Relaxed structures: P4/nmm LaCuOSe(101) on R-3c Al2O3(0001)

2 cells of LaCuOSe(101) on 4 of Al2O3(0001), with [010] along [10-10]; the film is strained by +1.7% and −1.4% in the plane and +0.1% along its normal. The learned potential PET-MAD placed the film on the substrate, for up to three pairs of terminations. DFT then relaxed up to 6 Å on each side of the interface, with the rest of the substrate held and the rest of the film rigid, and the same atoms of each slab alone.

The interface (64 Al, 20 Cu, 20 La, 116 O and 20 Se atoms), relaxed in r2SCAN+rVV10:
240
Lattice="0 8.2256 0 -9.4981 0 0 0 0 48" pbc="T T F"
Al -4.748 2.742 6.652
Al 0.001 2.742 6.652
Al -7.123 6.855 6.652
Al -2.374 6.855 6.652
O -6.249 0.062 6.845
O -1.5 0.062 6.845
O -8.694 1.268 6.845
O -3.945 1.268 6.845
O -6.427 2.781 6.844
O -1.678 2.781 6.844
O -8.623 4.175 6.845
O -3.874 4.175 6.845
O -6.32 5.381 6.845
O -1.571 5.381 6.845
O -8.802 6.894 6.844
O -4.053 6.894 6.844
Al -7.123 1.37 7.727
Al -2.374 1.37 7.727
Al -4.749 5.483 7.727
Al 0 5.483 7.727
Al -4.749 0 7.991
Al 0 0 7.991
Al -7.123 4.112 7.991
Al -2.374 4.112 7.991
O -7.861 0.089 8.991
O -3.112 0.089 8.991
O -5.646 1.371 8.992
O -0.896 1.371 8.992
O -7.864 2.649 8.991
O -3.115 2.649 8.991
O -5.486 4.202 8.991
O -0.737 4.202 8.991
O -8.02 5.484 8.992
O -3.271 5.484 8.992
O -5.489 6.762 8.991
O -0.74 6.762 8.991
Al -4.749 2.741 9.866
Al 0 2.741 9.866
Al -7.123 6.854 9.866
Al -2.375 6.854 9.866
Al -7.124 1.371 10.323
Al -2.375 1.371 10.323
Al -4.749 5.484 10.323
Al 0 5.484 10.323
O -8.771 1.482 11.168
O -4.022 1.482 11.168
O -6.203 2.742 11.168
O -1.454 2.742 11.168
O -8.771 4.001 11.168
O -4.022 4.001 11.168
O -6.396 5.595 11.168
O -1.647 5.595 11.168
O -8.578 6.855 11.168
O -3.829 6.855 11.168
O -6.396 8.114 11.168
O -1.647 8.114 11.168
Al -4.749 0 12.006
Al 0 0 12.006
Al -7.124 4.113 12.006
Al -2.375 4.113 12.006
Al -4.749 2.742 12.489
Al 0 2.742 12.489
Al -7.124 6.855 12.489
Al -2.375 6.855 12.489
O -8.044 0 13.327
O -3.295 0 13.327
O -5.476 1.26 13.327
O -0.727 1.26 13.327
O -7.851 2.853 13.327
O -3.102 2.853 13.327
O -5.669 4.113 13.327
O -0.92 4.113 13.327
O -7.851 5.372 13.327
O -3.102 5.372 13.327
O -5.476 6.966 13.327
O -0.727 6.966 13.327
Al -7.124 1.371 14.165
Al -2.375 1.371 14.165
Al -4.749 5.484 14.165
Al 0 5.484 14.165
Al -4.749 0 14.648
Al 0 0 14.648
Al -7.124 4.113 14.648
Al -2.375 4.113 14.648
O -6.396 0.111 15.486
O -1.647 0.111 15.486
O -8.578 1.371 15.486
O -3.829 1.371 15.486
O -6.396 2.631 15.486
O -1.647 2.631 15.486
O -8.771 4.224 15.486
O -4.022 4.224 15.486
O -6.203 5.484 15.486
O -1.454 5.484 15.486
O -8.771 6.743 15.486
O -4.022 6.743 15.486
Al -4.749 2.742 16.324
Al 0 2.742 16.324
Al -7.124 6.855 16.324
Al -2.375 6.855 16.324
Al -7.124 1.371 16.807
Al -2.375 1.371 16.807
Al -4.749 5.484 16.807
Al 0 5.484 16.807
O -5.476 1.482 17.645
O -0.727 1.482 17.645
O -8.044 2.742 17.645
O -3.295 2.742 17.645
O -5.476 4.001 17.645
O -0.727 4.001 17.645
O -7.851 5.595 17.645
O -3.102 5.595 17.645
O -5.669 6.855 17.645
O -0.92 6.855 17.645
O -7.851 8.114 17.645
O -3.102 8.114 17.645
Al -4.749 0.002 18.511
Al -7.083 4.116 18.505
Al -2.4 4.15 18.509
Al -0.014 8.197 18.478
Al -9.495 2.738 18.81
Al -4.737 2.733 18.99
Al -7.103 6.853 18.988
Al -2.399 6.859 18.994
O -6.218 0.022 19.807
O -1.464 0.002 19.814
O -3.996 1.264 19.829
O -6.395 2.841 19.809
O -3.81 4.11 19.832
O -6.403 5.354 19.828
O -1.635 5.371 19.807
O -4.041 6.937 19.828
O -8.779 6.954 19.795
O -8.79 1.358 19.855
O -1.51 2.795 19.933
O -8.675 4.047 19.882
Al -7.076 1.364 20.821
Al -0.019 5.522 20.803
Al -2.413 1.321 20.897
Al -4.751 5.503 20.907
Al -7.075 4.109 21.141
Al -4.759 8.198 21.133
Al -0.018 8.168 21.065
Al -2.411 4.157 21.166
Al -0.036 2.741 21.28
O -7.914 0.073 21.904
O -7.896 2.676 21.912
O -3.177 0.072 21.99
O -5.62 1.323 21.988
O -0.812 1.309 21.972
O -3.093 2.699 21.975
O -5.52 4.166 22.011
O -0.764 4.199 21.954
O -7.965 5.46 21.965
O -3.227 5.479 22.02
O -5.503 6.812 21.986
O -0.722 6.793 21.996
Al -4.734 2.71 22.453
Al -7.107 6.893 22.629
Al -2.385 6.888 22.592
La -8.765 1.115 24.06
La -9.117 4.971 24.134
O -7.741 7.03 24.271
O -7.987 3.104 24.672
Se -1.903 7.119 24.988
Cu -3.094 1.015 25.081
Cu -3.068 4.972 25.115
Se -1.796 2.979 25.198
Se -5.363 1.023 25.592
Se -5.321 5.102 25.707
O -8.629 0.913 26.371
O -8.685 5.154 26.426
Cu -4.131 7.177 26.42
Cu -4.096 3.026 26.489
La -7.517 7.127 26.848
La -7.505 3.07 26.899
La -1.064 0.994 27.741
La -1.104 5.085 27.766
Cu -4.758 0.997 28.042
Cu -4.736 5.084 28.111
O -9.473 3.038 28.241
O -9.493 7.155 28.218
Se -3.44 7.175 28.803
Se -3.432 3.025 28.868
Se -6.876 0.993 29.45
Se -6.876 5.106 29.45
O -0.8 0.982 30.07
Cu -5.575 3.048 30.07
O -0.8 5.094 30.07
Cu -5.575 7.161 30.07
La -9.202 3.047 30.58
La -9.202 7.16 30.58
La -2.747 0.969 31.391
La -2.747 5.082 31.391
Cu -6.386 0.982 31.893
O -1.655 3.035 31.898
Cu -6.386 5.095 31.893
O -1.655 7.148 31.898
Se -5.084 3.035 32.516
Se -5.084 7.148 32.516
Se -8.547 0.993 33.123
Se -8.547 5.106 33.123
O -2.471 0.982 33.743
Cu -7.246 3.048 33.743
O -2.471 5.094 33.743
Cu -7.246 7.161 33.743
La -1.375 3.047 34.253
La -1.375 7.16 34.253
La -4.418 0.969 35.064
La -4.418 5.082 35.064
Cu -8.057 0.982 35.566
O -3.326 3.035 35.572
Cu -8.057 5.095 35.566
O -3.326 7.148 35.572
Se -6.755 3.035 36.19
Se -6.755 7.148 36.19
Se -0.713 0.982 36.797
Se -0.713 5.095 36.797
O -4.154 0.977 37.415
O -4.154 5.09 37.415
Cu -8.893 3.041 37.494
Cu -8.893 7.154 37.494
La -3.038 3.033 37.867
La -3.038 7.145 37.867
La -6.157 0.976 38.759
La -6.157 5.089 38.759
Cu -0.101 0.98 39.196
O -4.991 3.032 39.213
Cu -0.101 5.093 39.196
O -4.991 7.145 39.213
Se -8.316 3.036 39.909
Se -8.316 7.149 39.909
Cu -1.114 3.035 40.495
Cu -1.114 7.148 40.495
Se -2.315 0.978 40.67
Se -2.315 5.09 40.67
O -5.623 0.975 41.116
O -5.623 5.088 41.116
La -4.698 3.035 41.385
La -4.698 7.147 41.385

The strained slab of P4/nmm LaCuOSe(101) alone (20 Cu, 20 La, 20 O and 20 Se atoms), relaxed in r2SCAN+rVV10:
80
Lattice="0 8.2256 0 -9.4981 0 0 0 0 30.24" pbc="T T F"
La -8.96 0.988 6.522
La -8.96 5.101 6.522
O -8.03 3.044 6.769
O -8.03 7.157 6.769
Se -1.834 3.042 7.291
Se -1.834 7.155 7.29
Cu -3.029 0.985 7.464
Cu -3.029 5.099 7.463
Se -5.317 0.988 8.031
Se -5.316 5.101 8.033
O -8.641 0.988 8.695
O -8.641 5.101 8.695
Cu -4.041 3.043 8.764
Cu -4.044 7.157 8.765
La -7.482 3.045 9.158
La -7.483 7.158 9.158
La -1.103 0.988 10.06
La -1.103 5.101 10.06
Cu -4.737 0.984 10.43
Cu -4.737 5.095 10.433
O -9.472 3.045 10.513
O -9.472 7.158 10.513
Se -3.415 3.04 11.164
Se -3.415 7.154 11.164
Se -6.879 0.997 11.749
Se -6.879 5.109 11.749
O -0.804 0.985 12.369
Cu -5.578 3.052 12.369
O -0.804 5.098 12.369
Cu -5.578 7.165 12.369
La -9.206 3.05 12.879
La -9.206 7.163 12.879
La -2.75 0.973 13.69
La -2.75 5.086 13.69
Cu -6.389 0.985 14.192
O -1.658 3.038 14.197
Cu -6.389 5.098 14.192
O -1.658 7.151 14.197
Se -5.088 3.039 14.815
Se -5.088 7.151 14.815
Se -8.551 0.997 15.422
Se -8.551 5.109 15.422
O -2.475 0.985 16.042
Cu -7.25 3.052 16.042
O -2.475 5.098 16.042
Cu -7.25 7.165 16.042
La -1.379 3.05 16.552
La -1.379 7.163 16.552
La -4.421 0.973 17.363
La -4.421 5.086 17.363
Cu -8.06 0.985 17.865
O -3.33 3.038 17.871
Cu -8.06 5.098 17.865
O -3.33 7.151 17.871
Se -6.759 3.039 18.489
Se -6.759 7.151 18.489
Se -0.717 0.986 19.096
Se -0.717 5.099 19.096
O -4.158 0.98 19.715
O -4.158 5.093 19.715
Cu -8.897 3.045 19.793
Cu -8.897 7.157 19.793
La -3.042 3.036 20.166
La -3.042 7.149 20.166
La -6.16 0.98 21.058
La -6.16 5.093 21.058
Cu -0.104 0.983 21.495
O -4.995 3.036 21.512
Cu -0.104 5.096 21.495
O -4.995 7.149 21.512
Se -8.32 3.039 22.208
Se -8.32 7.152 22.208
Cu -1.118 3.039 22.794
Cu -1.118 7.151 22.794
Se -2.318 0.981 22.969
Se -2.318 5.094 22.969
O -5.627 0.979 23.415
O -5.627 5.091 23.415
La -4.702 3.038 23.684
La -4.702 7.151 23.684

The interface (64 Al, 20 Cu, 20 La, 116 O and 20 Se atoms), relaxed in r2SCAN+rVV10:
240
Lattice="0 8.2256 0 -9.4981 0 0 0 0 50.4" pbc="T T F"
Al -4.748 2.742 7.574
Al 0.001 2.742 7.574
Al -7.123 6.855 7.574
Al -2.374 6.855 7.574
O -6.249 0.062 7.767
O -1.5 0.062 7.767
O -8.694 1.268 7.767
O -3.945 1.268 7.767
O -6.427 2.781 7.766
O -1.678 2.781 7.766
O -8.623 4.175 7.767
O -3.874 4.175 7.767
O -6.32 5.381 7.767
O -1.571 5.381 7.767
O -8.802 6.894 7.766
O -4.053 6.894 7.766
Al -7.123 1.37 8.65
Al -2.374 1.37 8.65
Al -4.749 5.483 8.65
Al 0 5.483 8.65
Al -4.749 0 8.913
Al 0 0 8.913
Al -7.123 4.112 8.913
Al -2.374 4.112 8.913
O -7.861 0.089 9.914
O -3.112 0.089 9.914
O -5.646 1.371 9.915
O -0.896 1.371 9.915
O -7.864 2.649 9.913
O -3.115 2.649 9.913
O -5.486 4.202 9.914
O -0.737 4.202 9.914
O -8.02 5.484 9.915
O -3.271 5.484 9.915
O -5.489 6.762 9.913
O -0.74 6.762 9.913
Al -4.749 2.741 10.788
Al 0 2.741 10.788
Al -7.123 6.854 10.788
Al -2.375 6.854 10.788
Al -7.124 1.371 11.245
Al -2.375 1.371 11.245
Al -4.749 5.484 11.245
Al 0 5.484 11.245
O -8.771 1.482 12.091
O -4.022 1.482 12.091
O -6.203 2.742 12.091
O -1.454 2.742 12.091
O -8.771 4.001 12.091
O -4.022 4.001 12.091
O -6.396 5.595 12.091
O -1.647 5.595 12.091
O -8.578 6.855 12.091
O -3.829 6.855 12.091
O -6.396 8.114 12.091
O -1.647 8.114 12.091
Al -4.749 0 12.929
Al 0 0 12.929
Al -7.124 4.113 12.929
Al -2.375 4.113 12.929
Al -4.749 2.742 13.412
Al 0 2.742 13.412
Al -7.124 6.855 13.412
Al -2.375 6.855 13.412
O -8.044 0 14.25
O -3.295 0 14.25
O -5.476 1.26 14.25
O -0.727 1.26 14.25
O -7.851 2.853 14.25
O -3.102 2.853 14.25
O -5.669 4.113 14.25
O -0.92 4.113 14.25
O -7.851 5.372 14.25
O -3.102 5.372 14.25
O -5.476 6.966 14.25
O -0.727 6.966 14.25
Al -7.124 1.371 15.088
Al -2.375 1.371 15.088
Al -4.749 5.484 15.088
Al 0 5.484 15.088
Al -4.749 0 15.57
Al 0 0 15.57
Al -7.124 4.113 15.57
Al -2.375 4.113 15.57
O -6.396 0.111 16.408
O -1.647 0.111 16.408
O -8.578 1.371 16.408
O -3.829 1.371 16.408
O -6.396 2.631 16.408
O -1.647 2.631 16.408
O -8.771 4.224 16.408
O -4.022 4.224 16.408
O -6.203 5.484 16.408
O -1.454 5.484 16.408
O -8.771 6.743 16.408
O -4.022 6.743 16.408
Al -4.749 2.742 17.246
Al 0 2.742 17.246
Al -7.124 6.855 17.246
Al -2.375 6.855 17.246
Al -7.124 1.371 17.729
Al -2.375 1.371 17.729
Al -4.749 5.484 17.729
Al 0 5.484 17.729
O -5.476 1.482 18.567
O -0.727 1.482 18.567
O -8.044 2.742 18.567
O -3.295 2.742 18.567
O -5.476 4.001 18.567
O -0.727 4.001 18.567
O -7.851 5.595 18.567
O -3.102 5.595 18.567
O -5.669 6.855 18.567
O -0.92 6.855 18.567
O -7.851 8.114 18.567
O -3.102 8.114 18.567
Al -7.138 4.137 19.437
Al -2.35 4.117 19.415
Al -4.761 8.2 19.419
Al -0.005 8.22 19.392
Al -4.753 2.751 19.806
Al -0.005 2.731 19.891
Al -7.116 6.85 19.896
Al -2.376 6.862 19.894
O -6.213 0.01 20.737
O -1.47 0.029 20.694
O -8.73 1.257 20.728
O -1.643 2.834 20.728
O -1.657 5.367 20.687
O -8.745 6.937 20.725
O -4.028 6.982 20.721
O -6.336 2.799 20.833
O -8.57 4.099 20.77
O -3.907 4.079 20.796
O -6.402 5.371 20.755
O -4.059 1.374 20.858
Al -7.143 1.321 21.716
Al -0.008 5.496 21.707
Al -2.34 1.356 21.781
Al -4.763 5.504 21.788
Al -2.378 4.153 22.018
Al -9.487 8.2 21.963
Al -7.153 4.113 22.096
Al -4.746 8.194 22.052
Al -4.729 2.713 22.511
O -0.717 6.804 22.74
O -0.799 4.272 22.82
O -7.906 0.043 22.924
O -3.166 0.076 22.891
O -0.835 1.27 22.851
O -3.049 2.713 22.883
O -5.547 4.181 22.889
O -3.231 5.477 22.878
O -5.454 6.803 22.872
O -5.665 1.304 22.976
O -7.925 2.647 22.955
O -7.986 5.4 23.055
Al -0.157 2.777 23.246
Al -2.321 6.867 23.347
Al -7.057 6.811 23.452
La -7.546 1.227 25.11
O -6.922 7.029 25.234
Se -0.734 2.832 25.622
O -6.789 3.278 25.608
Se -1.261 6.966 25.569
La -8.069 5.08 25.986
Cu -1.757 4.807 26.382
Cu -1.506 0.861 26.557
La -5.118 7.184 27.009
O -6.123 0.987 27.142
La -5.099 3.124 27.091
O -6.255 5.211 27.493
Cu -1.592 7.049 28.027
Cu -1.546 2.991 28.132
Se -2.986 1.017 28.402
Se -2.973 5.066 28.394
Se -8.834 7.174 28.839
Se -8.802 3.087 28.921
O -5.494 7.229 29.336
O -5.537 3.059 29.372
Cu -0.672 0.943 29.477
Cu -0.625 5.122 29.53
La -6.597 1.015 29.866
La -6.613 5.157 29.913
La -3.587 3.074 30.797
La -3.587 7.187 30.797
O -4.678 1.027 31.304
Cu -9.446 3.087 31.299
O -4.678 5.14 31.304
Cu -9.446 7.2 31.299
Se -1.249 1.027 31.922
Se -1.249 5.14 31.922
Se -7.284 3.098 32.529
Se -7.284 7.211 32.529
Cu -8.585 1.041 33.149
O -3.862 3.087 33.149
Cu -8.585 5.153 33.149
O -3.862 7.199 33.149
La -4.958 1.039 33.659
La -4.958 5.152 33.659
La -1.915 3.074 34.47
La -1.915 7.187 34.47
O -3.007 1.027 34.977
Cu -7.774 3.087 34.972
O -3.007 5.14 34.977
Cu -7.774 7.2 34.972
Se -9.076 1.027 35.595
Se -9.076 5.14 35.595
Se -5.613 3.098 36.202
Se -5.613 7.211 36.202
Cu -6.914 1.041 36.822
O -2.191 3.087 36.822
Cu -6.914 5.153 36.822
O -2.191 7.199 36.822
La -3.287 1.039 37.332
La -3.287 5.152 37.332
La -0.233 3.087 38.12
La -0.233 7.2 38.12
O -1.3 1.032 38.654
Cu -6.095 3.09 38.659
O -1.3 5.145 38.654
Cu -6.095 7.203 38.659
Se -7.437 1.035 39.261
Se -7.437 5.148 39.261
Se -3.873 3.096 39.775
Se -3.873 7.209 39.775
Cu -5.286 1.039 40.428
Cu -5.286 5.152 40.428
O -0.538 3.088 40.526
O -0.538 7.2 40.526
La -1.577 1.031 40.98
La -1.577 5.144 40.98
La -8.093 3.084 41.849
La -8.093 7.197 41.849
Cu -4.875 3.09 41.964
Cu -4.875 7.203 41.964
O -9.15 1.032 42.259
O -9.15 5.145 42.259
Se -5.606 1.035 42.9
Se -5.606 5.148 42.9

The strained slab of P4/nmm LaCuOSe(101) alone (20 Cu, 20 La, 20 O and 20 Se atoms), relaxed in r2SCAN+rVV10:
80
Lattice="0 8.2256 0 -9.4981 0 0 0 0 30.72" pbc="T T F"
Se -1.361 3.031 6.529
Se -1.361 7.144 6.529
O -7.283 3.032 7.115
O -7.283 7.145 7.115
La -8.35 0.976 7.501
Cu -2.04 0.975 7.5
La -8.35 5.089 7.501
Cu -2.04 5.087 7.5
La -5.386 3.032 8.446
La -5.386 7.145 8.446
O -6.439 0.975 8.879
O -6.439 5.088 8.879
Cu -1.622 3.03 8.982
Cu -1.622 7.143 8.982
Se -3.116 0.973 9.644
Se -3.116 5.085 9.644
Se -9.016 3.033 10.173
Se -9.016 7.146 10.173
Cu -0.881 0.978 10.739
Cu -0.881 5.091 10.739
O -5.673 3.032 10.758
O -5.673 7.145 10.758
La -6.75 0.976 11.289
La -6.75 5.089 11.289
La -3.683 3.025 12.094
La -3.683 7.137 12.094
O -4.775 0.977 12.601
Cu -0.044 3.037 12.596
O -4.775 5.09 12.601
Cu -0.044 7.15 12.596
Se -1.346 0.978 13.219
Se -1.346 5.09 13.219
Se -7.381 3.048 13.826
Se -7.381 7.161 13.826
Cu -8.682 0.991 14.446
O -3.958 3.037 14.446
Cu -8.682 5.104 14.446
O -3.958 7.15 14.446
La -5.054 0.989 14.956
La -5.054 5.102 14.956
La -2.012 3.025 15.767
La -2.012 7.137 15.767
O -3.103 0.977 16.274
Cu -7.871 3.037 16.269
O -3.103 5.09 16.274
Cu -7.871 7.15 16.269
Se -9.172 0.978 16.892
Se -9.172 5.09 16.892
Se -5.709 3.048 17.499
Se -5.709 7.161 17.499
Cu -7.01 0.991 18.119
O -2.287 3.037 18.119
Cu -7.01 5.104 18.119
O -2.287 7.15 18.119
La -3.383 0.989 18.629
La -3.383 5.102 18.629
La -0.329 3.038 19.417
La -0.329 7.151 19.417
O -1.397 0.982 19.951
Cu -6.192 3.041 19.956
O -1.397 5.095 19.951
Cu -6.192 7.153 19.956
Se -7.533 0.985 20.558
Se -7.533 5.098 20.558
Se -3.969 3.047 21.072
Se -3.969 7.159 21.072
Cu -5.382 0.99 21.725
Cu -5.382 5.102 21.725
O -0.634 3.038 21.823
O -0.634 7.151 21.823
La -1.673 0.981 22.277
La -1.673 5.094 22.277
La -8.19 3.034 23.146
La -8.19 7.147 23.146
Cu -4.971 3.041 23.261
Cu -4.971 7.153 23.261
O -9.246 0.982 23.556
O -9.246 5.095 23.556
Se -5.702 0.985 24.197
Se -5.702 5.098 24.197
